Relaxed point defects in Cu2AgAsS4 (Pmn21)

Each is one defect in a periodic cell, named by the atoms that it adds and removes. Nearby atoms may have rearranged, and its site needn't be the most stable one. Unless it was free, the lattice is the bulk crystal's, which may come from another functional.

One interstitial S atom (Ag8As8Cu16S33, charge -3, atomic moments summing to 0.8 μB), loosely relaxed in r2SCAN:
65
Lattice="7.7253 6.437 -6.2657 7.7253 -6.437 -6.2657 -7.7253 6.437 -6.2657" pbc="T T T"
S 7.66 5.279 -16.262
Cu 5.716 4.203 -15.754
Cu 9.696 4.238 -15.702
S 2.16 4.314 -13.464
S 5.528 4.28 -13.473
S 3.875 7.553 -13.531
S 7.635 1.436 -13.355
S 9.779 4.212 -13.42
S 2.066 10.748 -13.392
S 3.869 1.049 -13.077
S 11.565 1.111 -13.009
Cu 2.044 8.591 -12.697
Cu 1.967 2.215 -12.567
Ag 7.617 5.303 -12.579
Cu 9.584 2.084 -12.509
As 3.864 5.511 -12.457
Ag 0.008 12.016 -12.514
Cu 5.735 2.253 -12.415
S 11.568 -1.611 -10.591
S 1.739 8.653 -10.44
S 3.847 -1.252 -10.3
S 1.565 1.926 -10.295
S -1.89 2.11 -10.251
S 9.54 2.177 -10.24
S 3.557 3.969 -10.18
S -1.808 8.442 -10.173
S 5.956 2.269 -10.142
S -0.055 5.354 -10.086
S 7.954 5.449 -10.103
S 7.68 -0.975 -9.99
Ag 11.509 0.644 -9.694
Cu 9.662 -2.004 -9.47
Cu 5.736 -2.157 -9.447
As -0.172 0.967 -9.408
As 7.734 1.171 -9.408
Cu -1.927 4.233 -9.399
Cu 9.778 4.264 -9.376
As 0.029 7.514 -9.371
Ag 3.828 1.087 -9.282
Cu 1.507 3.985 -9.282
S 4.439 5.488 -9.235
Ag 3.768 7.969 -9.235
Cu 6.428 4.354 -8.949
S 7.753 -5.01 -7.196
S 5.635 -2.22 -7.168
S 7.817 1.244 -7.179
S -0.06 1.255 -7.192
S 1.868 4.114 -7.092
S -2.023 4.315 -7.136
S 3.861 0.955 -6.813
S 5.939 3.949 -6.816
As 3.931 5.167 -6.686
Cu -2.006 2.156 -6.413
Cu 5.832 -4.348 -6.26
As 3.847 -1.216 -6.301
Ag 7.76 -1.123 -6.302
Cu 1.903 2.002 -6.267
As -3.843 5.313 -6.293
Cu 5.87 1.799 -6.16
Ag 0.045 5.566 -6.2
S 3.918 -1.369 -4.057
S -1.799 2.23 -4.143
S 1.731 2.236 -3.998
As -0.022 1.161 -3.2
Ag 3.718 0.982 -3.055
